Relaxed structures from a DFT study of interstitial H at the 1/2⟨110⟩ 60° dislocation in Ir (Fm-3m)

They can include metastable forms and reference structures, such as a clean host or a free molecule. Learned potentials proposed many of the starting structures, and made any amorphous part.

The defect in the dipole's cell (HIr630), relaxed in PBEsol with the first 420 atoms held:
631
Lattice="41.2196 0 -0.6772 1.2199 26.5685 0.7014 0 0 8.1259" pbc="T T T"
Ir 24.336 1.26 -0.314
Ir 26.027 3.374 -0.24
Ir 32.51 5.323 -0.163
Ir 27.737 5.492 -0.171
Ir 22.82 5.698 -0.175
Ir 40.429 3.069 -0.131
Ir 37.247 5.254 -0.142
Ir 34.148 7.5 -0.118
Ir 38.822 7.468 -0.115
Ir 29.502 7.641 -0.119
Ir 24.94 7.872 -0.109
Ir 20.484 8.04 -0.073
Ir 35.735 9.694 -0.085
Ir 40.367 9.702 -0.11
Ir 31.114 9.81 -0.072
Ir 26.536 10.019 -0.053
Ir 16.011 7.983 0.024
Ir 21.998 10.23 -0.01
Ir 23.564 12.403 0.025
Ir 17.475 10.246 0.074
Ir 19.005 12.484 0.07
Ir 15.953 14.682 0.139
Ir 20.551 14.695 0.09
Ir 22.118 16.889 0.12
Ir 12.946 10.178 0.213
Ir 14.444 12.432 0.158
Ir 11.351 14.57 0.23
Ir 11.497 7.925 0.259
Ir 9.859 12.287 0.304
Ir 23.893 25.694 0.313
Ir 8.376 9.992 0.387
Ir 5.27 12.09 0.448
Ir 6.76 14.384 0.36
Ir 3.665 16.476 0.445
Ir 2.274 7.549 0.544
Ir 6.922 7.704 0.468
Ir 3.773 9.811 0.503
Ir 2.172 14.21 0.516
Ir 2.463 0.949 0.604
Ir 3.997 3.19 0.607
Ir 0.762 5.301 0.563
Ir 5.506 5.436 0.586
Ir 0.671 11.952 0.553
Ir 7.292 1.122 0.678
Ir 8.803 3.365 0.669
Ir 10.305 5.602 0.677
Ir 12.145 1.304 0.775
Ir 17.028 1.386 0.948
Ir 13.699 3.519 0.879
Ir 21.9 1.357 1.022
Ir 18.641 3.585 1.041
Ir 23.597 3.489 1.104
Ir 15.245 5.711 1.092
Ir 34.88 5.274 1.2
Ir 39.614 5.263 1.228
Ir 30.131 5.398 1.186
Ir 25.317 5.599 1.183
Ir 20.22 5.746 1.175
Ir 36.484 7.469 1.239
Ir 41.159 7.496 1.235
Ir 31.819 7.558 1.235
Ir 27.206 7.746 1.238
Ir 18.258 8.008 1.315
Ir 22.705 7.995 1.259
Ir 38.051 9.682 1.26
Ir 28.818 9.905 1.289
Ir 24.265 10.141 1.319
Ir 3.972 20.985 1.343
Ir 19.733 10.259 1.379
Ir 25.842 12.299 1.363
Ir 21.284 12.469 1.398
Ir 22.851 14.649 1.43
Ir 5.482 23.209 1.39
Ir 6.988 25.452 1.382
Ir 13.752 7.978 1.495
Ir 15.216 10.219 1.49
Ir 16.726 12.467 1.462
Ir 13.652 14.636 1.533
Ir 18.251 14.704 1.465
Ir 15.171 16.891 1.512
Ir 19.802 16.921 1.481
Ir 12.038 19.034 1.535
Ir 16.707 19.131 1.51
Ir 21.382 19.122 1.511
Ir 8.789 21.141 1.481
Ir 13.537 21.285 1.504
Ir 18.272 21.353 1.531
Ir 10.291 23.387 1.456
Ir 15.081 23.522 1.514
Ir 11.82 25.629 1.454
Ir 12.154 12.372 1.579
Ir 9.054 14.484 1.645
Ir 10.546 16.768 1.584
Ir 7.398 18.868 1.626
Ir 23.007 21.306 1.554
Ir 19.867 23.557 1.579
Ir 16.652 25.742 1.564
Ir 21.483 25.749 1.647
Ir 9.222 7.81 1.74
Ir 10.664 10.097 1.656
Ir 7.565 12.187 1.735
Ir 5.95 16.577 1.71
Ir 6.079 9.893 1.807
Ir 4.466 14.286 1.794
Ir 0.049 0.886 1.904
Ir 1.602 3.119 1.934
Ir 3.131 5.362 1.928
Ir 4.603 7.618 1.871
Ir 1.461 9.747 1.895
Ir 2.972 12.011 1.86
Ir 4.875 1.031 1.997
Ir 6.399 3.274 1.99
Ir 7.892 5.521 1.958
Ir 9.719 1.218 2.072
Ir 11.224 3.461 2.081
Ir 14.583 1.353 2.225
Ir 19.468 1.397 2.347
Ir 16.165 3.555 2.34
Ir 12.782 5.647 2.277
Ir 24.336 1.26 2.395
Ir 21.138 3.581 2.435
Ir 26.027 3.374 2.469
Ir 32.51 5.323 2.546
Ir 27.737 5.492 2.538
Ir 17.706 5.741 2.507
Ir 22.82 5.698 2.534
Ir 40.429 3.069 2.577
Ir 37.247 5.254 2.567
Ir 34.148 7.5 2.59
Ir 38.822 7.468 2.594
Ir 29.502 7.641 2.589
Ir 24.94 7.872 2.6
Ir 20.484 8.04 2.636
Ir 35.735 9.694 2.624
Ir 40.367 9.702 2.598
Ir 31.114 9.81 2.636
Ir 16.011 7.983 2.732
Ir 26.536 10.019 2.656
Ir 21.998 10.23 2.698
Ir 23.564 12.403 2.733
Ir 4.559 25.355 2.693
Ir 17.475 10.246 2.783
Ir 19.005 12.484 2.778
Ir 15.953 14.682 2.848
Ir 20.551 14.695 2.799
Ir 17.486 16.921 2.847
Ir 22.118 16.889 2.828
Ir 6.395 21.055 2.807
Ir 11.166 21.22 2.848
Ir 7.888 23.301 2.78
Ir 12.688 23.464 2.837
Ir 9.407 25.544 2.772
Ir 12.946 10.178 2.922
Ir 14.444 12.432 2.867
Ir 11.351 14.57 2.938
Ir 12.857 16.839 2.896
Ir 9.711 18.96 2.923
Ir 14.371 19.093 2.871
Ir 19.045 19.142 2.863
Ir 15.905 21.333 2.87
Ir 20.639 21.343 2.898
Ir 17.475 23.554 2.904
Ir 14.233 25.7 2.857
Ir 11.497 7.925 2.968
Ir 9.859 12.287 3.013
Ir 8.244 16.68 2.993
Ir 22.258 23.529 2.953
Ir 23.893 25.694 3.022
Ir 19.07 25.762 2.969
Ir 8.376 9.992 3.096
Ir 6.76 14.384 3.069
Ir 5.106 18.754 3.079
Ir 6.922 7.704 3.177
Ir 3.773 9.811 3.212
Ir 5.27 12.09 3.156
Ir 2.172 14.21 3.225
Ir 3.665 16.476 3.154
Ir 2.463 0.949 3.312
Ir 3.997 3.19 3.316
Ir 0.762 5.301 3.272
Ir 5.506 5.436 3.295
Ir 2.274 7.549 3.253
Ir 0.671 11.952 3.262
Ir 7.292 1.122 3.386
Ir 8.803 3.365 3.377
Ir 10.305 5.602 3.386
Ir 12.145 1.304 3.484
Ir 13.699 3.519 3.587
Ir 17.028 1.386 3.657
Ir 21.9 1.357 3.731
Ir 18.641 3.585 3.749
Ir 23.597 3.489 3.813
Ir 15.245 5.711 3.801
Ir 34.88 5.274 3.908
Ir 39.614 5.263 3.937
Ir 30.131 5.398 3.894
Ir 25.317 5.599 3.892
Ir 20.22 5.746 3.883
Ir 36.484 7.469 3.947
Ir 41.159 7.496 3.944
Ir 31.819 7.558 3.943
Ir 27.206 7.746 3.947
Ir 18.258 8.008 4.023
Ir 22.705 7.995 3.968
Ir 38.051 9.682 3.968
Ir 28.818 9.905 3.998
Ir 24.265 10.141 4.028
Ir 19.733 10.259 4.088
Ir 25.842 12.299 4.071
Ir 21.284 12.469 4.106
Ir 22.851 14.649 4.139
Ir 3.972 20.985 4.051
Ir 5.482 23.209 4.098
Ir 6.988 25.452 4.091
Ir 13.752 7.978 4.203
Ir 15.216 10.219 4.199
Ir 16.726 12.467 4.17
Ir 13.652 14.636 4.241
Ir 18.251 14.704 4.174
Ir 15.171 16.891 4.221
Ir 19.802 16.921 4.19
Ir 12.038 19.034 4.244
Ir 16.707 19.132 4.218
Ir 21.382 19.122 4.219
Ir 8.789 21.141 4.19
Ir 13.537 21.285 4.213
Ir 18.272 21.353 4.239
Ir 10.291 23.387 4.164
Ir 15.081 23.522 4.222
Ir 11.82 25.629 4.163
Ir 12.154 12.372 4.288
Ir 10.546 16.768 4.292
Ir 7.398 18.868 4.335
Ir 23.007 21.306 4.263
Ir 19.867 23.557 4.287
Ir 16.652 25.742 4.273
Ir 9.222 7.81 4.449
Ir 10.664 10.097 4.365
Ir 7.565 12.187 4.444
Ir 9.054 14.484 4.353
Ir 5.95 16.577 4.419
Ir 21.483 25.749 4.355
Ir 6.079 9.893 4.516
Ir 4.466 14.286 4.503
Ir 0.049 0.886 4.613
Ir 1.602 3.119 4.642
Ir 3.131 5.362 4.637
Ir 4.603 7.618 4.579
Ir 1.461 9.747 4.604
Ir 2.972 12.011 4.569
Ir 4.875 1.031 4.705
Ir 6.399 3.274 4.699
Ir 7.892 5.521 4.667
Ir 9.719 1.218 4.78
Ir 11.224 3.461 4.79
Ir 14.583 1.353 4.933
Ir 16.165 3.555 5.048
Ir 12.782 5.647 4.985
Ir 24.336 1.26 5.103
Ir 19.468 1.397 5.056
Ir 21.138 3.581 5.144
Ir 26.027 3.374 5.178
Ir 27.737 5.492 5.246
Ir 17.706 5.741 5.216
Ir 22.82 5.698 5.243
Ir 40.429 3.069 5.286
Ir 32.51 5.323 5.254
Ir 37.247 5.254 5.275
Ir 34.148 7.5 5.299
Ir 38.822 7.468 5.302
Ir 29.502 7.641 5.298
Ir 24.94 7.872 5.308
Ir 20.484 8.04 5.344
Ir 35.735 9.694 5.333
Ir 40.367 9.702 5.307
Ir 31.114 9.81 5.345
Ir 16.011 7.983 5.441
Ir 26.536 10.019 5.365
Ir 21.998 10.23 5.407
Ir 23.564 12.403 5.442
Ir 4.559 25.355 5.402
Ir 17.475 10.246 5.492
Ir 19.005 12.484 5.487
Ir 20.551 14.695 5.508
Ir 22.118 16.889 5.537
Ir 6.395 21.055 5.516
Ir 7.888 23.301 5.489
Ir 12.688 23.464 5.546
Ir 9.407 25.544 5.481
Ir 12.946 10.178 5.63
Ir 14.444 12.432 5.576
Ir 11.351 14.57 5.647
Ir 15.953 14.682 5.556
Ir 12.857 16.839 5.605
Ir 17.486 16.921 5.556
Ir 9.711 18.96 5.631
Ir 14.371 19.093 5.58
Ir 19.045 19.142 5.572
Ir 11.166 21.22 5.557
Ir 15.905 21.333 5.579
Ir 20.639 21.343 5.607
Ir 17.475 23.554 5.613
Ir 14.233 25.7 5.565
Ir 11.497 7.925 5.676
Ir 9.859 12.287 5.722
Ir 8.244 16.68 5.702
Ir 22.258 23.529 5.662
Ir 23.893 25.694 5.73
Ir 19.07 25.762 5.678
Ir 8.376 9.992 5.804
Ir 6.76 14.384 5.778
Ir 5.106 18.754 5.788
Ir 6.922 7.704 5.885
Ir 3.773 9.811 5.921
Ir 5.27 12.09 5.865
Ir 2.172 14.21 5.933
Ir 3.665 16.476 5.862
Ir 2.463 0.949 6.021
Ir 3.997 3.19 6.024
Ir 0.762 5.301 5.981
Ir 5.506 5.436 6.003
Ir 2.274 7.549 5.961
Ir 0.671 11.952 5.971
Ir 7.292 1.122 6.095
Ir 8.803 3.365 6.086
Ir 10.305 5.602 6.094
Ir 12.145 1.304 6.192
Ir 13.699 3.519 6.296
Ir 17.028 1.386 6.366
Ir 21.9 1.357 6.439
Ir 23.597 3.489 6.521
Ir 18.641 3.585 6.458
Ir 15.245 5.711 6.509
Ir 34.88 5.274 6.617
Ir 39.614 5.263 6.645
Ir 30.131 5.398 6.603
Ir 25.317 5.599 6.6
Ir 20.22 5.746 6.592
Ir 36.484 7.469 6.656
Ir 41.159 7.496 6.652
Ir 31.819 7.558 6.652
Ir 27.206 7.746 6.655
Ir 18.258 8.008 6.732
Ir 22.705 7.995 6.677
Ir 38.051 9.682 6.677
Ir 28.818 9.905 6.707
Ir 24.265 10.141 6.737
Ir 19.733 10.259 6.796
Ir 25.842 12.299 6.78
Ir 21.284 12.469 6.815
Ir 22.851 14.649 6.848
Ir 3.972 20.985 6.76
Ir 5.482 23.209 6.807
Ir 6.988 25.452 6.799
Ir 13.752 7.978 6.912
Ir 15.216 10.219 6.908
Ir 16.726 12.467 6.879
Ir 18.251 14.704 6.882
Ir 15.171 16.891 6.929
Ir 19.802 16.921 6.899
Ir 16.707 19.132 6.927
Ir 21.382 19.122 6.928
Ir 8.789 21.141 6.899
Ir 13.537 21.285 6.922
Ir 18.272 21.353 6.948
Ir 10.291 23.387 6.873
Ir 15.081 23.522 6.931
Ir 11.82 25.629 6.871
Ir 12.154 12.372 6.997
Ir 13.652 14.636 6.95
Ir 10.546 16.768 7.001
Ir 7.398 18.868 7.043
Ir 12.038 19.034 6.952
Ir 23.007 21.306 6.971
Ir 19.867 23.557 6.996
Ir 16.652 25.742 6.982
Ir 10.664 10.097 7.074
Ir 9.054 14.484 7.062
Ir 5.95 16.577 7.128
Ir 21.483 25.749 7.064
Ir 9.222 7.81 7.158
Ir 6.079 9.893 7.224
Ir 7.565 12.187 7.153
Ir 4.466 14.286 7.211
Ir 0.049 0.886 7.322
Ir 3.131 5.362 7.346
Ir 4.603 7.618 7.288
Ir 1.461 9.747 7.313
Ir 2.972 12.011 7.277
Ir 4.875 1.031 7.414
Ir 1.602 3.119 7.351
Ir 6.399 3.274 7.407
Ir 7.892 5.521 7.376
Ir 9.719 1.218 7.489
Ir 11.224 3.461 7.498
Ir 14.583 1.353 7.642
Ir 12.782 5.647 7.694
Ir 19.468 1.397 7.765
Ir 16.165 3.555 7.757
Ir 21.138 3.581 7.852
Ir 17.706 5.741 7.925
Ir 4.559 25.355 8.11
Ir 6.395 21.055 8.225
Ir 7.888 23.301 8.198
Ir 9.407 25.544 8.19
Ir 12.857 16.839 8.313
Ir 17.486 16.921 8.265
Ir 9.711 18.96 8.34
Ir 14.371 19.093 8.289
Ir 19.045 19.142 8.28
Ir 11.166 21.22 8.266
Ir 15.905 21.333 8.287
Ir 20.639 21.343 8.316
Ir 12.688 23.464 8.254
Ir 17.475 23.554 8.321
Ir 14.233 25.7 8.274
Ir 8.244 16.68 8.411
Ir 22.258 23.529 8.371
Ir 19.07 25.762 8.387
Ir 5.106 18.754 8.497
Ir 34.021 0.871 -0.259
Ir 29.19 1.042 -0.292
Ir 38.849 0.856 -0.188
Ir 35.642 3.056 -0.192
Ir 30.855 3.168 -0.223
Ir 37.293 11.9 -0.064
Ir 38.823 14.132 -0.055
Ir 40.339 16.377 -0.076
Ir 41.805 18.625 -0.06
Ir 32.692 11.981 -0.033
Ir 28.118 12.182 -0.007
Ir 34.264 14.152 0.003
Ir 29.707 14.349 0.036
Ir 35.821 16.349 0.026
Ir 25.145 14.57 0.064
Ir 31.284 16.506 0.08
Ir 26.725 16.739 0.107
Ir 32.858 18.644 0.138
Ir 37.306 18.591 0.09
Ir 28.335 18.899 0.156
Ir 23.713 19.074 0.159
Ir 35.191 20.868 0.221
Ir 30.164 21.047 0.211
Ir 25.373 21.24 0.207
Ir 40.255 20.884 0.276
Ir 36.838 23.011 0.348
Ir 31.899 23.158 0.286
Ir 27.051 23.38 0.269
Ir 28.731 25.499 0.339
Ir 38.466 25.215 0.433
Ir 33.603 25.27 0.368
Ir 41.792 23.076 0.472
Ir 36.433 0.847 1.123
Ir 31.611 0.938 1.077
Ir 26.765 1.151 1.053
Ir 33.251 3.095 1.145
Ir 28.447 3.265 1.122
Ir 38.034 3.049 1.188
Ir 33.421 9.736 1.276
Ir 34.992 11.922 1.308
Ir 39.59 11.914 1.266
Ir 30.4 12.072 1.334
Ir 36.544 14.123 1.333
Ir 41.104 14.159 1.254
Ir 38.081 16.354 1.335
Ir 2.136 25.28 1.273
Ir 31.984 14.235 1.374
Ir 27.429 14.465 1.405
Ir 33.553 16.396 1.411
Ir 39.549 18.615 1.392
Ir 29.011 16.63 1.45
Ir 24.426 16.827 1.468
Ir 35.081 18.56 1.469
Ir 30.614 18.784 1.505
Ir 26.033 19 1.514
Ir 32.625 20.932 1.565
Ir 37.821 20.863 1.591
Ir 27.761 21.152 1.562
Ir 29.468 23.276 1.63
Ir 24.651 23.468 1.614
Ir 34.349 23.038 1.67
Ir 39.342 23.051 1.748
Ir 36.032 25.215 1.75
Ir 31.158 25.387 1.702
Ir 26.309 25.605 1.682
Ir 1.385 16.409 1.886
Ir 2.839 18.653 1.851
Ir 40.918 25.247 1.85
Ir 34.02 0.869 2.449
Ir 29.192 1.039 2.417
Ir 1.492 20.937 2.433
Ir 38.853 0.86 2.521
Ir 35.642 3.056 2.517
Ir 30.855 3.168 2.486
Ir 37.292 11.901 2.645
Ir 40.339 16.377 2.633
Ir 41.805 18.625 2.649
Ir 32.692 11.981 2.676
Ir 28.118 12.181 2.701
Ir 38.823 14.133 2.654
Ir 34.264 14.153 2.711
Ir 29.707 14.35 2.745
Ir 35.821 16.346 2.733
Ir 3.052 23.118 2.667
Ir 25.144 14.569 2.772
Ir 31.283 16.503 2.789
Ir 26.725 16.739 2.816
Ir 32.854 18.635 2.842
Ir 37.306 18.592 2.794
Ir 28.336 18.901 2.864
Ir 23.713 19.074 2.867
Ir 35.351 20.87 2.878
Ir 30.143 21.045 2.909
Ir 25.379 21.24 2.914
Ir 40.259 20.884 2.985
Ir 31.899 23.16 2.988
Ir 27.053 23.38 2.978
Ir 28.731 25.498 3.047
Ir 36.876 23.033 3.058
Ir 38.479 25.225 3.14
Ir 33.597 25.27 3.077
Ir 41.791 23.078 3.18
Ir 36.431 0.846 3.831
Ir 31.61 0.939 3.785
Ir 26.766 1.151 3.761
Ir 28.447 3.265 3.831
Ir 38.034 3.049 3.897
Ir 33.252 3.095 3.853
Ir 33.42 9.736 3.985
Ir 34.992 11.923 4.017
Ir 39.59 11.914 3.974
Ir 30.399 12.071 4.043
Ir 36.545 14.121 4.043
Ir 41.103 14.159 3.962
Ir 38.079 16.355 4.044
Ir 2.136 25.28 3.981
Ir 31.984 14.233 4.083
Ir 27.429 14.463 4.114
Ir 33.551 16.394 4.121
Ir 39.548 18.616 4.102
Ir 29.01 16.63 4.159
Ir 24.426 16.827 4.177
Ir 35.093 18.541 4.173
Ir 30.614 18.787 4.215
Ir 26.033 18.999 4.222
H 34.211 20.412 4.281
Ir 32.491 20.932 4.278
Ir 37.81 20.867 4.299
Ir 27.757 21.152 4.273
Ir 29.465 23.276 4.34
Ir 24.65 23.468 4.322
Ir 34.35 23.044 4.373
Ir 31.159 25.384 4.413
Ir 26.309 25.605 4.391
Ir 39.338 23.052 4.456
Ir 36.035 25.213 4.457
Ir 1.385 16.409 4.594
Ir 2.839 18.653 4.559
Ir 40.918 25.247 4.559
Ir 29.191 1.04 5.126
Ir 1.48 20.936 5.139
Ir 34.02 0.869 5.158
Ir 38.854 0.86 5.23
Ir 35.642 3.056 5.226
Ir 30.855 3.168 5.194
Ir 40.338 16.376 5.341
Ir 37.292 11.901 5.353
Ir 32.692 11.981 5.385
Ir 28.117 12.181 5.41
Ir 38.823 14.133 5.363
Ir 34.264 14.153 5.42
Ir 35.819 16.348 5.447
Ir 41.804 18.623 5.358
Ir 3.047 23.116 5.375
Ir 29.708 14.35 5.453
Ir 25.144 14.569 5.481
Ir 31.283 16.503 5.497
Ir 26.725 16.739 5.525
Ir 37.305 18.593 5.512
Ir 32.855 18.634 5.558
Ir 28.335 18.901 5.575
Ir 23.713 19.074 5.576
Ir 30.143 21.046 5.64
Ir 25.378 21.241 5.625
Ir 35.346 20.89 5.691
Ir 40.256 20.884 5.696
Ir 31.897 23.157 5.708
Ir 27.053 23.38 5.687
Ir 36.885 23.039 5.773
Ir 33.596 25.272 5.783
Ir 28.731 25.498 5.756
Ir 41.791 23.077 5.89
Ir 38.482 25.227 5.852
Ir 36.434 0.848 6.54
Ir 31.611 0.937 6.493
Ir 26.766 1.151 6.469
Ir 28.448 3.265 6.539
Ir 38.034 3.049 6.606
Ir 33.252 3.095 6.562
Ir 33.42 9.736 6.693
Ir 34.992 11.923 6.726
Ir 39.59 11.914 6.682
Ir 41.104 14.159 6.671
Ir 2.135 25.28 6.691
Ir 30.4 12.072 6.751
Ir 36.545 14.122 6.751
Ir 31.983 14.235 6.792
Ir 27.429 14.465 6.822
Ir 33.553 16.396 6.831
Ir 38.081 16.354 6.752
Ir 39.548 18.615 6.81
Ir 29.011 16.63 6.868
Ir 24.426 16.827 6.886
Ir 35.08 18.567 6.893
Ir 30.615 18.783 6.923
Ir 26.033 19 6.931
Ir 32.634 20.935 6.985
Ir 37.811 20.862 7.008
Ir 27.761 21.152 6.985
Ir 29.468 23.275 7.049
Ir 24.651 23.469 7.031
Ir 34.347 23.047 7.074
Ir 31.157 25.386 7.123
Ir 26.309 25.605 7.1
Ir 39.333 23.05 7.166
Ir 36.035 25.217 7.167
Ir 1.385 16.409 7.303
Ir 2.839 18.653 7.267
Ir 40.916 25.245 7.268
Ir 1.491 20.937 7.849
Ir 3.051 23.117 8.084

The defect in the perfect supercell (HIr243), relaxed in PBEsol with the first 33 atoms held:
244
Lattice="21.1117 0 1.3543 11.7287 19.9043 1.3543 0 0 8.1259" pbc="T T T"
Ir 5.473 4.423 1.354
Ir 7.037 6.635 1.354
Ir 14.856 11.058 1.354
Ir 4.692 6.635 2.709
Ir 23.457 6.635 2.709
Ir 10.947 8.846 2.709
Ir 20.33 8.846 2.709
Ir 17.202 11.058 2.709
Ir 5.473 4.423 4.063
Ir 7.037 6.635 4.063
Ir 22.676 8.846 4.063
Ir 14.856 11.058 4.063
Ir 19.548 11.058 4.063
Ir 16.42 13.27 4.063
Ir 4.692 6.635 5.417
Ir 23.457 6.635 5.417
Ir 10.947 8.846 5.417
Ir 20.33 8.846 5.417
Ir 17.202 11.058 5.417
Ir 5.473 4.423 6.772
Ir 7.037 6.635 6.772
Ir 22.676 8.846 6.772
Ir 14.856 11.058 6.772
Ir 19.548 11.058 6.772
Ir 16.42 13.27 6.772
Ir 4.692 6.635 8.126
Ir 23.457 6.635 8.126
Ir 10.947 8.846 8.126
Ir 20.33 8.846 8.126
Ir 17.202 11.058 8.126
Ir 22.676 8.846 9.48
Ir 19.548 11.058 9.48
Ir 16.42 13.27 9.48
Ir 16.439 0.027 1.325
Ir 2.347 0 1.355
Ir 7.036 0 1.355
Ir 11.723 0 1.352
Ir 3.91 2.212 1.355
Ir 8.6 2.212 1.355
Ir 13.291 2.216 1.353
Ir 17.987 2.217 1.355
Ir 10.164 4.424 1.355
Ir 14.855 4.428 1.353
Ir 11.728 6.636 1.354
Ir 16.42 6.636 1.354
Ir 8.601 8.846 1.355
Ir 13.292 8.847 1.355
Ir 10.165 11.057 1.354
Ir 11.729 13.269 1.354
Ir 13.293 15.48 1.354
Ir 0.004 0.001 2.71
Ir 4.691 0 2.709
Ir 9.38 0.001 2.709
Ir 14.037 0.026 2.71
Ir 18.778 0.004 2.709
Ir 1.565 2.212 2.709
Ir 6.255 2.212 2.709
Ir 10.944 2.214 2.709
Ir 15.638 2.225 2.709
Ir 20.332 2.214 2.709
Ir 3.128 4.424 2.709
Ir 7.818 4.424 2.709
Ir 12.509 4.426 2.709
Ir 17.203 4.427 2.709
Ir 21.894 4.424 2.709
Ir 9.382 6.635 2.709
Ir 14.074 6.636 2.709
Ir 18.767 6.636 2.709
Ir 6.256 8.846 2.709
Ir 15.638 8.847 2.709
Ir 25.021 8.846 2.709
Ir 7.819 11.057 2.709
Ir 12.511 11.058 2.709
Ir 21.893 11.056 2.709
Ir 26.585 11.057 2.709
Ir 9.384 13.267 2.709
Ir 14.075 13.269 2.709
Ir 18.765 13.269 2.709
Ir 23.456 13.268 2.708
Ir 28.15 13.265 2.707
Ir 10.95 15.479 2.709
Ir 15.639 15.481 2.709
Ir 20.329 15.481 2.709
Ir 25.017 15.476 2.709
Ir 29.714 15.476 2.706
Ir 12.513 17.692 2.709
Ir 17.202 17.693 2.709
Ir 21.89 17.692 2.707
Ir 26.567 17.665 2.677
Ir 31.282 17.692 2.706
Ir 2.348 0 4.063
Ir 7.036 0 4.063
Ir 11.723 0 4.066
Ir 16.438 0.027 4.093
Ir 3.91 2.212 4.063
Ir 8.6 2.212 4.063
Ir 13.291 2.216 4.066
Ir 17.988 2.217 4.063
Ir 10.164 4.424 4.063
Ir 14.855 4.428 4.064
Ir 19.549 4.425 4.064
Ir 11.728 6.636 4.063
Ir 16.42 6.636 4.063
Ir 21.112 6.636 4.063
Ir 8.601 8.846 4.063
Ir 13.292 8.847 4.063
Ir 17.984 8.847 4.063
Ir 10.165 11.057 4.063
Ir 24.239 11.056 4.063
Ir 11.729 13.269 4.063
Ir 21.111 13.268 4.063
Ir 25.801 13.266 4.063
Ir 13.294 15.48 4.063
Ir 17.984 15.481 4.063
Ir 22.673 15.478 4.063
Ir 27.367 15.467 4.063
Ir 14.857 17.692 4.063
Ir 19.547 17.693 4.063
Ir 24.227 17.688 4.063
Ir 28.968 17.667 4.062
H 27.359 18.791 4.062
Ir 0.002 0.001 5.418
Ir 4.692 0 5.417
Ir 9.38 0.001 5.417
Ir 14.068 0.005 5.425
Ir 18.772 0.001 5.418
Ir 1.565 2.212 5.417
Ir 6.255 2.212 5.417
Ir 10.944 2.213 5.418
Ir 15.637 2.218 5.418
Ir 20.332 2.214 5.418
Ir 3.128 4.424 5.417
Ir 7.819 4.424 5.418
Ir 12.509 4.426 5.418
Ir 17.203 4.426 5.418
Ir 21.894 4.424 5.417
Ir 9.383 6.635 5.417
Ir 14.073 6.637 5.417
Ir 18.766 6.636 5.417
Ir 6.255 8.846 5.418
Ir 15.638 8.847 5.417
Ir 25.021 8.846 5.417
Ir 7.82 11.055 5.417
Ir 12.511 11.058 5.417
Ir 21.893 11.056 5.417
Ir 26.585 11.057 5.417
Ir 9.384 13.267 5.417
Ir 14.075 13.269 5.417
Ir 18.765 13.269 5.417
Ir 23.456 13.268 5.418
Ir 28.15 13.265 5.418
Ir 10.949 15.479 5.418
Ir 15.638 15.481 5.417
Ir 20.328 15.481 5.417
Ir 25.017 15.476 5.417
Ir 29.714 15.476 5.419
Ir 12.513 17.692 5.417
Ir 17.202 17.693 5.417
Ir 21.889 17.692 5.419
Ir 26.566 17.665 5.449
Ir 31.281 17.693 5.42
Ir 2.348 0 6.772
Ir 7.035 0 6.772
Ir 11.723 0.001 6.772
Ir 16.42 0 6.772
Ir 3.91 2.212 6.772
Ir 8.6 2.212 6.772
Ir 13.29 2.217 6.772
Ir 17.986 2.215 6.772
Ir 10.164 4.424 6.772
Ir 14.856 4.426 6.772
Ir 19.549 4.425 6.772
Ir 11.728 6.637 6.772
Ir 16.42 6.636 6.772
Ir 21.112 6.635 6.772
Ir 8.601 8.845 6.772
Ir 13.292 8.848 6.772
Ir 17.984 8.847 6.772
Ir 10.166 11.055 6.772
Ir 24.239 11.057 6.772
Ir 11.729 13.268 6.772
Ir 21.111 13.269 6.772
Ir 25.802 13.266 6.772
Ir 13.294 15.481 6.772
Ir 17.983 15.481 6.772
Ir 22.673 15.479 6.772
Ir 27.368 15.475 6.772
Ir 14.859 17.693 6.772
Ir 19.545 17.693 6.772
Ir 24.233 17.692 6.772
Ir 28.937 17.688 6.778
Ir 0.004 0.001 8.125
Ir 4.691 0 8.126
Ir 9.38 0.001 8.126
Ir 14.068 0.005 8.119
Ir 18.772 0.001 8.125
Ir 1.565 2.212 8.126
Ir 6.255 2.212 8.126
Ir 10.944 2.213 8.126
Ir 15.637 2.218 8.126
Ir 20.332 2.214 8.126
Ir 3.128 4.424 8.126
Ir 7.819 4.423 8.126
Ir 12.509 4.426 8.126
Ir 17.203 4.426 8.126
Ir 21.894 4.424 8.126
Ir 9.383 6.635 8.126
Ir 14.073 6.637 8.126
Ir 18.766 6.636 8.126
Ir 6.255 8.846 8.126
Ir 15.638 8.847 8.126
Ir 25.021 8.846 8.126
Ir 7.82 11.055 8.126
Ir 12.511 11.058 8.126
Ir 21.893 11.057 8.126
Ir 26.586 11.057 8.126
Ir 9.384 13.267 8.126
Ir 14.075 13.269 8.126
Ir 18.765 13.269 8.126
Ir 23.456 13.268 8.126
Ir 28.149 13.266 8.126
Ir 10.949 15.479 8.125
Ir 15.638 15.481 8.126
Ir 20.328 15.481 8.126
Ir 25.018 15.478 8.126
Ir 29.715 15.476 8.126
Ir 12.513 17.692 8.126
Ir 17.201 17.692 8.126
Ir 21.891 17.692 8.126
Ir 26.585 17.693 8.126
Ir 31.282 17.692 8.126
Ir 19.549 4.425 9.48
Ir 21.112 6.636 9.48
Ir 17.984 8.847 9.48
Ir 24.239 11.057 9.48
Ir 21.111 13.269 9.48
Ir 25.802 13.266 9.48
Ir 17.984 15.481 9.48
Ir 22.673 15.479 9.48
Ir 27.369 15.475 9.48
Ir 14.857 17.692 9.48
Ir 19.545 17.693 9.48
Ir 24.233 17.692 9.48
Ir 28.937 17.688 9.473
